Relaxed structures: Fm-3m NaCl(110) on I-42d CuInSe2(110)

2 cells of NaCl(110) on 1 of CuInSe2(110), with [1-12] along [1-11]; the film is strained by +4.6% and +4.2% in the plane and −2.9% along its normal. The learned potential PET-MAD placed the film on the substrate, for up to three pairs of terminations. DFT then relaxed up to 6 Å on each side of the interface, with the rest of the substrate held and the rest of the film rigid, and the same atoms of each slab alone.

The interface (20 Cl, 11 Cu, 11 In, 20 Na and 22 Se atoms), relaxed in r2SCAN+rVV10:
84
Lattice="7.1032 0 0 -2.3901 6.689 0 0 0 53.76" pbc="T T F"
Se 2.552 0.927 6.905
Se 4.715 4.078 7.072
Cu 2.667 3.074 7.793
In -1.908 6.515 7.776
Cu 3.309 0.126 9.014
Se 1.193 4.343 9.117
In 5.916 3.265 9.219
Se 5.732 0.689 9.349
Se 2.285 0.762 11.118
In 2.359 3.377 11.241
Cu 4.705 6.684 11.225
Se 4.801 4.273 11.376
Se 5.988 0.937 13.166
In 3.552 0 13.289
Cu -1.195 3.345 13.289
Se 1.099 4.08 13.413
Se 4.65 4.08 15.212
In 0 0 15.335
Cu 2.357 3.345 15.335
Se 2.436 0.937 15.459
Se 1.241 4.282 17.257
Cu 3.552 0 17.381
In -1.195 3.345 17.381
Se 5.845 0.735 17.504
Se 2.294 0.735 19.303
Cu 0 0 19.427
In 2.357 3.345 19.427
Se 4.793 4.282 19.55
Se 5.988 0.937 21.349
In 3.552 0 21.472
Cu -1.195 3.345 21.472
Se 1.099 4.08 21.596
Se 4.633 4.088 23.372
In 0.005 0.009 23.522
Cu 2.345 3.35 23.519
Se 2.44 0.949 23.64
Se 1.176 4.369 25.371
In 5.886 3.329 25.528
Cu 3.512 0.094 25.62
Se 5.848 0.731 25.691
In 2.352 3.229 27.335
Cu -2.161 6.636 27.364
Se 2.462 0.714 27.655
Se 4.75 4.231 27.673
Cl 1.499 3.974 29.66
Cl 6.45 0.488 29.758
Na 4.267 1.982 29.769
Na -0.755 5.594 29.861
Na 0.504 2.16 31.587
Cl 5.209 3.83 31.646
Na 2.878 5.525 31.592
Cl 2.887 0.526 31.682
Cl 1.666 3.86 33.511
Cl 6.425 0.508 33.552
Na 4.049 2.186 33.574
Na -0.705 5.526 33.567
Cl 2.864 0.514 35.473
Na 0.491 2.187 35.473
Cl 5.221 3.859 35.473
Na 2.848 5.531 35.473
Cl 6.416 0.514 37.379
Na 4.043 2.187 37.379
Cl 1.669 3.859 37.379
Na -0.704 5.531 37.379
Cl 2.864 0.514 39.285
Na 0.491 2.187 39.285
Cl 5.221 3.859 39.285
Na 2.848 5.531 39.285
Cl 6.416 0.514 41.191
Na 4.043 2.187 41.191
Cl 1.669 3.859 41.191
Na -0.704 5.531 41.191
Cl 2.867 0.513 43.107
Na 0.489 2.187 43.065
Cl 5.223 3.857 43.107
Na 2.846 5.532 43.065
Cl 6.421 0.514 45.001
Cl 1.674 3.859 45.001
Na 4.053 2.187 45.086
Na -0.693 5.532 45.086
Na 0.496 2.184 46.722
Na 2.852 5.529 46.722
Cl 2.875 0.513 46.904
Cl 5.232 3.858 46.904

The strained slab of Fm-3m NaCl(110) alone (20 Cl and 20 Na atoms), relaxed in r2SCAN+rVV10:
40
Lattice="7.1032 0 0 -2.3901 6.689 0 0 0 30.24" pbc="T T F"
Cl 6.407 0.536 6.545
Cl 1.667 3.875 6.548
Na 4.027 2.205 6.728
Na -0.716 5.549 6.728
Na 0.486 2.205 8.36
Na 2.847 5.545 8.358
Cl 2.851 0.533 8.453
Cl 5.208 3.881 8.453
Cl 6.401 0.537 10.35
Na 4.041 2.197 10.389
Cl 1.656 3.879 10.353
Na -0.705 5.543 10.391
Cl 2.849 0.535 12.263
Na 0.475 2.208 12.263
Cl 5.205 3.88 12.263
Na 2.832 5.552 12.263
Cl 6.4 0.535 14.169
Na 4.027 2.208 14.169
Cl 1.654 3.88 14.169
Na -0.72 5.552 14.169
Cl 2.849 0.535 16.075
Na 0.475 2.208 16.075
Cl 5.205 3.88 16.075
Na 2.832 5.552 16.075
Cl 6.4 0.535 17.982
Na 4.027 2.208 17.982
Cl 1.654 3.88 17.982
Na -0.72 5.552 17.982
Cl 2.851 0.534 19.898
Na 0.474 2.208 19.856
Cl 5.207 3.878 19.898
Na 2.83 5.553 19.856
Cl 6.405 0.535 21.792
Cl 1.659 3.88 21.792
Na 4.038 2.208 21.877
Na -0.709 5.553 21.877
Na 0.48 2.205 23.513
Na 2.836 5.55 23.513
Cl 2.859 0.534 23.695
Cl 5.216 3.879 23.695
